Relaxed structures: K3TeF

In K3TeF, a fraction x of the F atoms was replaced by H. Every composition used one cell of 15 atoms with 3 of these sites, and the atoms and the lattice relaxed.

K3TeF (R-3m), relaxed in PBEsol (GPAW):
{"group": "R-3m", "cell": {"a": 7.374, "c": 9.029}, "sites": [["F", "3a", 0, 0, 0], ["K", "9d", 0, 0.5, 0.5], ["Te", "3b", 0, 0, 0.5]]}

K3TeH (Pm-3m), relaxed in PBEsol (GPAW):
{"group": "Pm-3m", "cell": {"a": 5.281}, "sites": [["H", "1a", 0, 0, 0], ["K", "3d", 0, 0, 0.5], ["Te", "1b", 0.5, 0.5, 0.5]]}
